Relaxed structures from a DFT study of these cases:
- an inhibitor layer of 3-hexyne (bound by hexyne + H* → C6H11*) on Si(100)-(2×1), with one H on each dimer atom
- a full inhibitor layer of 3-hexyne (bound by hexyne + H* → C6H11*) on Si(100)-(2×1), with one H on each dimer atom

They can include metastable forms and reference structures, such as a clean host or a free molecule. Learned potentials proposed many of the starting structures, and made any amorphous part.

A slab (C18H54Si56), relaxed in r2SCAN+rVV10 with the first 32 atoms held:
128
Lattice="10.8715 0 0 0 10.8715 0 0 0 30" pbc="T T F"
H 0.806 0.806 6.005
H 6.239 0.804 6
H 1.912 1.912 6.005
H 7.35 1.914 6
H 3.524 3.524 6.005
H 8.957 3.522 6
H 4.63 4.63 6.005
H 10.068 4.632 6
H 0.804 6.239 6
H 6.242 6.242 6.005
H 7.348 7.348 6.005
H 1.914 7.35 6
H 3.522 8.957 6
H 8.959 8.959 6.005
H 4.632 10.068 6
H 10.066 10.066 6.005
Si 0 0 6.928
Si 5.436 0 6.928
Si 2.718 2.718 6.928
Si 8.154 2.718 6.928
Si 0 5.436 6.928
Si 5.436 5.436 6.928
Si 2.718 8.154 6.928
Si 8.154 8.154 6.928
Si 4.077 1.359 8.287
Si 9.513 1.359 8.287
Si 1.359 4.077 8.287
Si 6.795 4.077 8.287
Si 4.077 6.795 8.287
Si 9.513 6.795 8.287
Si 1.359 9.513 8.287
Si 6.795 9.513 8.287
Si 8.125 0.026 9.646
Si 5.458 2.693 9.643
Si 10.849 2.74 9.643
Si 8.176 5.412 9.644
Si 2.698 5.453 9.647
Si 0.021 8.131 9.638
Si 5.415 8.179 9.643
Si 2.745 10.85 9.644
Si 1.365 1.363 10.916
Si 4.082 4.068 10.927
Si 6.796 6.798 10.918
Si 9.512 9.514 10.91
Si 6.784 1.359 11.092
Si 9.502 4.065 11.082
Si 1.353 6.793 11.074
Si 4.093 9.526 11.085
Si 0 0.004 12.219
Si 5.446 5.432 12.236
Si 8.153 8.162 12.231
Si 2.722 2.71 12.251
Si 5.436 0.013 12.519
Si 8.144 2.707 12.495
Si 10.857 5.431 12.467
Si 2.723 8.161 12.451
Si 9.581 1.259 13.723
Si 1.416 4.006 13.709
Si 6.719 4.151 13.749
Si 4.146 6.732 13.693
Si 9.416 6.85 13.709
Si 6.9 9.453 13.743
Si 1.3 9.593 13.687
Si 3.977 1.432 13.784
Si 0.486 2.222 14.926
Si 3.192 4.966 14.916
Si 5.938 7.648 14.902
Si 10.424 8.603 14.895
Si 2.167 0.483 14.997
Si 4.89 3.272 14.953
Si 7.636 5.938 14.982
Si 8.741 10.307 14.986
H 7.106 1.513 15.947
H 2.692 8.808 16.168
H 0.08 2.65 16.3
H 2.822 5.352 16.315
H 5.525 8.017 16.289
H 10.849 8.189 16.266
H 5.644 10.383 16.282
H 5.232 2.996 16.379
H 8.11 3.575 16.633
C 8.352 10.834 16.737
C 8.112 5.664 16.776
C 2.53 10.816 16.758
C 7.194 0.916 16.864
H 8.301 7.796 16.916
C 2.746 9.513 17.001
C 5.874 0.195 17.101
H 5.056 0.908 17.173
C 8.284 4.433 17.282
H 2.732 1.985 17.404
C 8.277 6.932 17.588
H 7.379 1.631 17.668
H 9.884 9.731 17.659
C 2.548 0.998 17.846
C 9.054 10.421 17.804
H 1.922 7.058 17.904
H 0.389 1.176 17.968
H 5.902 10.474 18.019
H 9.249 6.937 18.097
H 6.189 6.858 18.186
H 4.021 8.366 18.24
C 3.048 8.868 18.315
H 3.377 0.818 18.536
C 1.241 1.037 18.634
C 7.152 7.15 18.607
H 9.423 3.286 18.653
C 8.694 4.104 18.686
C 1.988 7.825 18.679
H 1.002 8.286 18.768
H 7.087 8.202 18.893
H 9.202 4.96 19.14
H 3.137 9.613 19.108
H 1.091 0.097 19.167
H 7.008 2.805 19.188
C 8.814 10.841 19.229
H 7.749 0.155 19.394
H 9.311 0.933 19.408
H 1.245 1.85 19.365
H 7.313 6.561 19.51
C 7.52 3.684 19.581
H 2.225 7.333 19.624
H 6.779 4.481 19.651
H 8.83 8.862 20.129
H 10.4 9.655 20.116
C 9.33 9.825 20.244
H 7.867 3.446 20.589
H 9.167 10.17 21.266
